Relaxed crystal structures

Ca4LaAsTe4 (I4/m), relaxed in r2SCAN+rVV10:
{"group": "I4/m", "cell": {"a": 10.011, "c": 6.274}, "sites": [["La", "2a", 0, 0, 0], ["As", "2b", 0, 0, 0.5], ["Ca", "8h", 0.2176, 0.4034, 0], ["Te", "8h", 0.3055, 0.0956, 0]]}

Ca6Mg2As2Te5 (R-3m), relaxed in r2SCAN+rVV10:
{"group": "R-3m", "cell": {"a": 4.431, "c": 76.495}, "sites": [["Te", "3a", 0, 0, 0], ["Te", "6c", 0, 0, 0.3817], ["Te", "6c", 0, 0, 0.7634], ["Ca", "6c", 0, 0, 0.6909], ["Ca", "6c", 0, 0, 0.0726], ["Ca", "6c", 0, 0, 0.4542], ["As", "6c", 0, 0, 0.1437], ["Mg", "6c", 0, 0, 0.1791]]}

Sr6Mg2As2Te5 (R-3m), relaxed in r2SCAN+rVV10:
{"group": "R-3m", "cell": {"a": 4.595, "c": 80.641}, "sites": [["Te", "3a", 0, 0, 0], ["Te", "6c", 0, 0, 0.3821], ["Te", "6c", 0, 0, 0.7642], ["Sr", "6c", 0, 0, 0.6911], ["Sr", "6c", 0, 0, 0.0732], ["Sr", "6c", 0, 0, 0.4553], ["As", "6c", 0, 0, 0.1452], ["Mg", "6c", 0, 0, 0.1784]]}

Sr6Ca2As2Te5 (R-3m), relaxed in r2SCAN+rVV10:
{"group": "R-3m", "cell": {"a": 4.741, "c": 80.517}, "sites": [["Te", "3a", 0, 0, 0], ["Te", "6c", 0, 0, 0.3809], ["Te", "6c", 0, 0, 0.7618], ["Sr", "6c", 0, 0, 0.6904], ["Sr", "6c", 0, 0, 0.0713], ["Sr", "6c", 0, 0, 0.4521], ["As", "6c", 0, 0, 0.1421], ["Ca", "6c", 0, 0, 0.1804]]}

Ba6Ca2As2Te5 (R-3m), relaxed in r2SCAN+rVV10:
{"group": "R-3m", "cell": {"a": 4.92, "c": 84.882}, "sites": [["Te", "3a", 0, 0, 0], ["Te", "6c", 0, 0, 0.3814], ["Te", "6c", 0, 0, 0.7629], ["Ba", "6c", 0, 0, 0.6907], ["Ba", "6c", 0, 0, 0.0722], ["Ba", "6c", 0, 0, 0.4535], ["As", "6c", 0, 0, 0.144], ["Ca", "6c", 0, 0, 0.1796]]}

Sr6Yb2As2Te5 (R-3m), relaxed in r2SCAN+rVV10:
{"group": "R-3m", "cell": {"a": 4.713, "c": 80.75}, "sites": [["Te", "3a", 0, 0, 0], ["Te", "6c", 0, 0, 0.381], ["Te", "6c", 0, 0, 0.762], ["Sr", "6c", 0, 0, 0.6905], ["Sr", "6c", 0, 0, 0.0715], ["Sr", "6c", 0, 0, 0.4523], ["As", "6c", 0, 0, 0.1424], ["Yb", "6c", 0, 0, 0.1799]]}

Sr8As2Te5 (R-3m), relaxed in r2SCAN+rVV10:
{"group": "R-3m", "cell": {"a": 4.812, "c": 81.002}, "sites": [["Te", "3a", 0, 0, 0], ["Te", "6c", 0, 0, 0.38], ["Te", "6c", 0, 0, 0.7599], ["Sr", "6c", 0, 0, 0.69], ["Sr", "6c", 0, 0, 0.0699], ["Sr", "6c", 0, 0, 0.4497], ["As", "6c", 0, 0, 0.1393], ["Sr", "6c", 0, 0, 0.1815]]}

Sr6Cd2As2Te5 (R-3m), relaxed in r2SCAN+rVV10:
{"group": "R-3m", "cell": {"a": 4.612, "c": 80.496}, "sites": [["Te", "3a", 0, 0, 0], ["Te", "6c", 0, 0, 0.3821], ["Te", "6c", 0, 0, 0.7641], ["Sr", "6c", 0, 0, 0.691], ["Sr", "6c", 0, 0, 0.0731], ["Sr", "6c", 0, 0, 0.4551], ["As", "6c", 0, 0, 0.1442], ["Cd", "6c", 0, 0, 0.1788]]}

Sr12Ca4BiAs3Te10 (R-3m), relaxed in r2SCAN+rVV10:
{"group": "R-3m", "cell": {"a": 9.551, "c": 80.803}, "sites": [["Te", "3a", 0, 0, 0], ["Te", "9e", 0.5, 0, 0], ["Te", "6c", 0, 0, 0.3802], ["Te", "18h", 0.5002, 0.4998, 0.3805], ["Te", "6c", 0, 0, 0.7604], ["Te", "18h", 0.5005, 0.4995, 0.7609], ["Sr", "6c", 0, 0, 0.6903], ["Sr", "18h", 0.4998, 0.5002, 0.6902], ["Sr", "6c", 0, 0, 0.0709], ["Sr", "18h", 0.4989, 0.5011, 0.0705], ["Sr", "6c", 0, 0, 0.4511], ["Sr", "18h", 0.4959, 0.5041, 0.4508], ["Bi", "6c", 0, 0, 0.1405], ["As", "18h", 0.5, 0.5, 0.1416], ["Ca", "6c", 0, 0, 0.181], ["Ca", "18h", 0.4939, 0.5061, 0.1804]]}

Sr12Ca4BiAs3Te10 (Pm), relaxed in r2SCAN+rVV10:
{"group": "Pm", "cell": {"a": 8.271, "b": 4.775, "c": 27.073, "beta": 95.8}, "sites": [["Te", "1a", 0, 0, 0], ["Te", "1b", 0.5006, 0.5, 0.0003], ["Sr", "1a", 0.6912, 0, 0.0712], ["Sr", "1b", 0.1897, 0.5, 0.0708], ["Te", "1a", 0.3797, 0, 0.1409], ["Te", "1b", 0.881, 0.5, 0.1418], ["Sr", "1a", 0.073, 0, 0.2128], ["Sr", "1b", 0.568, 0.5, 0.2116], ["Te", "1a", 0.7589, 0, 0.2816], ["Te", "1b", 0.262, 0.5, 0.2835], ["Sr", "1a", 0.4583, 0, 0.3537], ["Sr", "1b", 0.9414, 0.5, 0.3527], ["Bi", "1a", 0.1394, 0, 0.4245], ["As", "1b", 0.6453, 0.5, 0.4273], ["Ca", "1a", 0.8061, 0, 0.4628], ["Ca", "1b", 0.3371, 0.5, 0.4642], ["Ca", "1a", 0.1811, 0, 0.5469], ["Ca", "1b", 0.6862, 0.5, 0.5466], ["As", "1a", 0.8587, 0, 0.5781], ["As", "1b", 0.3625, 0.5, 0.5781], ["Sr", "1a", 0.5503, 0, 0.6477], ["Sr", "1b", 0.0504, 0.5, 0.6481], ["Te", "1a", 0.2399, 0, 0.7176], ["Te", "1b", 0.7404, 0.5, 0.7178], ["Sr", "1a", 0.9302, 0, 0.7886], ["Sr", "1b", 0.4303, 0.5, 0.7885], ["Te", "1a", 0.62, 0, 0.8589], ["Te", "1b", 0.1204, 0.5, 0.8589], ["Sr", "1a", 0.3106, 0, 0.9299], ["Sr", "1b", 0.8101, 0.5, 0.9297]]}

Sr12Ca4BiAs3Te10 (Pm), relaxed in r2SCAN+rVV10:
{"group": "Pm", "cell": {"a": 8.319, "b": 4.81, "c": 26.794, "beta": 95.89}, "sites": [["Te", "1a", 0, 0, 0], ["Te", "1b", 0.5004, 0.5, 0.0005], ["Sr", "1a", 0.6935, 0, 0.0735], ["Sr", "1b", 0.1883, 0.5, 0.0729], ["Te", "1a", 0.3805, 0, 0.141], ["Te", "1b", 0.8801, 0.5, 0.1433], ["Sr", "1a", 0.0805, 0, 0.2163], ["Sr", "1b", 0.5615, 0.5, 0.2136], ["Te", "1a", 0.7619, 0, 0.2829], ["Bi", "1b", 0.2622, 0.5, 0.2907], ["Sr", "1a", 0.4617, 0, 0.35], ["Sr", "1b", 0.9378, 0.5, 0.3486], ["Te", "1a", 0.136, 0, 0.4285], ["As", "1b", 0.6549, 0.5, 0.431], ["Ca", "1a", 0.8038, 0, 0.4643], ["Ca", "1b", 0.3409, 0.5, 0.459], ["Ca", "1a", 0.1821, 0, 0.5489], ["Ca", "1b", 0.6878, 0.5, 0.5475], ["As", "1a", 0.8607, 0, 0.5785], ["As", "1b", 0.3608, 0.5, 0.5744], ["Sr", "1a", 0.5522, 0, 0.6479], ["Sr", "1b", 0.0501, 0.5, 0.6489], ["Te", "1a", 0.241, 0, 0.7163], ["Te", "1b", 0.7394, 0.5, 0.7169], ["Sr", "1a", 0.9309, 0, 0.7895], ["Sr", "1b", 0.4308, 0.5, 0.7895], ["Te", "1a", 0.6201, 0, 0.8583], ["Te", "1b", 0.1202, 0.5, 0.8584], ["Sr", "1a", 0.3117, 0, 0.9315], ["Sr", "1b", 0.8101, 0.5, 0.9312]]}

Sr12Ca4BiAs3Te10 (R3m), relaxed in r2SCAN+rVV10:
{"group": "R3m", "cell": {"a": 4.774, "c": 161.573}, "sites": [["Te", "3a", 0, 0, 0], ["Sr", "3a", 0, 0, 0.3451], ["Te", "3a", 0, 0, 0.6902], ["Sr", "3a", 0, 0, 0.0354], ["Te", "3a", 0, 0, 0.3804], ["Sr", "3a", 0, 0, 0.7255], ["Bi", "3a", 0, 0, 0.0715], ["Ca", "3a", 0, 0, 0.4122], ["Ca", "3a", 0, 0, 0.0927], ["As", "3a", 0, 0, 0.4313], ["Sr", "3a", 0, 0, 0.7763], ["Te", "3a", 0, 0, 0.1212], ["Sr", "3a", 0, 0, 0.4664], ["Te", "3a", 0, 0, 0.8114], ["Sr", "3a", 0, 0, 0.1566], ["Te", "3a", 0, 0, 0.5017], ["Sr", "3a", 0, 0, 0.8468], ["Te", "3a", 0, 0, 0.1919], ["Sr", "3a", 0, 0, 0.537], ["Te", "3a", 0, 0, 0.8821], ["Sr", "3a", 0, 0, 0.2271], ["As", "3a", 0, 0, 0.572], ["Ca", "3a", 0, 0, 0.9107], ["Ca", "3a", 0, 0, 0.5911], ["As", "3a", 0, 0, 0.9297], ["Sr", "3a", 0, 0, 0.2746], ["Te", "3a", 0, 0, 0.6196], ["Sr", "3a", 0, 0, 0.9647], ["Te", "3a", 0, 0, 0.3098], ["Sr", "3a", 0, 0, 0.6549]]}
